Relaxed structures: Fm-3m Cu(100) on Pa-3 RuS2(100)

5 cells of Cu(100) on 1 of RuS2(100), with [031] along [010]; the film is strained by −0.5% and −0.5% in the plane and +0.7% along its normal. The learned potential PET-MAD placed the film on the substrate, for up to three pairs of terminations. DFT then relaxed up to 6 Å on each side of the interface, with the rest of the substrate held and the rest of the film rigid, and the same atoms of each slab alone.

The interface (Cu35Ru16S32), relaxed in r2SCAN+rVV10:
83
Lattice="5.6178 0 0 0 5.6178 0 0 0 48" pbc="T T F"
S 4.988 0.564 7.35
S 3.441 3.375 7.354
Ru 5.586 2.696 8.052
Ru 2.845 5.503 8.053
S 2.179 2.099 8.557
S 0.631 4.908 8.558
S 4.995 2.156 10.121
S 3.435 4.965 10.125
Ru 2.824 2.804 10.765
Ru 5.607 5.613 10.764
S 2.17 0.631 11.406
S 0.641 3.44 11.404
S 4.989 0.629 12.948
S 3.438 3.438 12.948
Ru 2.809 0 13.577
Ru 0 2.809 13.577
S 2.18 2.18 14.206
S 0.629 4.989 14.206
S 4.989 2.18 15.757
S 3.438 4.989 15.757
Ru 0 0 16.386
Ru 2.809 2.809 16.386
S 2.18 0.629 17.014
S 0.629 3.438 17.014
S 4.989 0.629 18.566
S 3.438 3.438 18.566
Ru 2.809 0 19.195
Ru 0 2.809 19.195
S 2.18 2.18 19.823
S 0.629 4.989 19.823
S 4.989 2.18 21.375
S 3.438 4.989 21.375
Ru 0 0 22.004
Ru 2.809 2.809 22.004
S 2.18 0.629 22.632
S 0.629 3.438 22.632
S 4.976 0.629 24.176
S 3.434 3.443 24.175
Ru 5.608 2.803 24.814
Ru 2.798 5.616 24.82
S 2.168 2.184 25.439
S 0.615 4.984 25.454
S 4.946 2.138 26.971
S 3.444 4.949 27.014
Ru 2.796 2.789 27.581
Ru 5.594 5.594 27.605
S 2.11 0.68 28.171
S 0.66 3.452 28.227
Cu 3.324 1.268 29.999
Cu 4.389 4.627 29.965
Cu 1.006 0.146 30.118
Cu 5.493 2.367 30.064
Cu 2.186 3.494 30.107
Cu 4.947 0.692 31.811
Cu 3.836 2.949 31.826
Cu 2.719 5.199 31.841
Cu 1.593 1.824 31.881
Cu 0.46 4.067 31.867
Cu 1.018 0.137 33.643
Cu 3.279 1.261 33.635
Cu 5.511 2.38 33.636
Cu 2.152 3.514 33.65
Cu 4.391 4.633 33.636
Cu 4.955 0.7 35.434
Cu 1.585 1.823 35.434
Cu 3.832 2.947 35.434
Cu 0.461 4.071 35.434
Cu 2.708 5.194 35.434
Cu 1.023 0.139 37.2
Cu 3.27 1.263 37.2
Cu 5.517 2.387 37.2
Cu 2.147 3.51 37.2
Cu 4.394 4.634 37.2
Cu 4.953 0.7 38.987
Cu 1.583 1.823 38.987
Cu 3.83 2.947 38.987
Cu 0.459 4.07 38.987
Cu 2.706 5.194 38.987
Cu 1.02 0.138 40.717
Cu 3.267 1.262 40.717
Cu 5.514 2.385 40.717
Cu 2.144 3.509 40.717
Cu 4.391 4.632 40.717

The strained slab of Fm-3m Cu(100) alone (Cu35), relaxed in r2SCAN+rVV10:
35
Lattice="5.6178 0 0 0 5.6178 0 0 0 24" pbc="T T F"
Cu 0.99 0.147 6.683
Cu 3.237 1.271 6.684
Cu 5.485 2.394 6.683
Cu 2.114 3.517 6.684
Cu 4.361 4.641 6.683
Cu 4.923 0.709 8.422
Cu 1.552 1.832 8.422
Cu 3.8 2.956 8.423
Cu 0.429 4.079 8.422
Cu 2.676 5.203 8.422
Cu 0.99 0.147 10.213
Cu 3.237 1.27 10.213
Cu 5.485 2.394 10.213
Cu 2.114 3.517 10.213
Cu 4.361 4.641 10.213
Cu 4.923 0.708 12.001
Cu 1.552 1.832 12.001
Cu 3.799 2.955 12.001
Cu 0.429 4.079 12.001
Cu 2.676 5.202 12.001
Cu 0.991 0.148 13.767
Cu 3.238 1.271 13.767
Cu 5.485 2.395 13.767
Cu 2.114 3.518 13.767
Cu 4.361 4.642 13.767
Cu 4.921 0.708 15.554
Cu 1.55 1.831 15.554
Cu 3.798 2.955 15.554
Cu 0.427 4.078 15.554
Cu 2.674 5.202 15.554
Cu 0.988 0.146 17.283
Cu 3.235 1.27 17.283
Cu 5.482 2.393 17.283
Cu 2.111 3.517 17.283
Cu 4.359 4.64 17.283
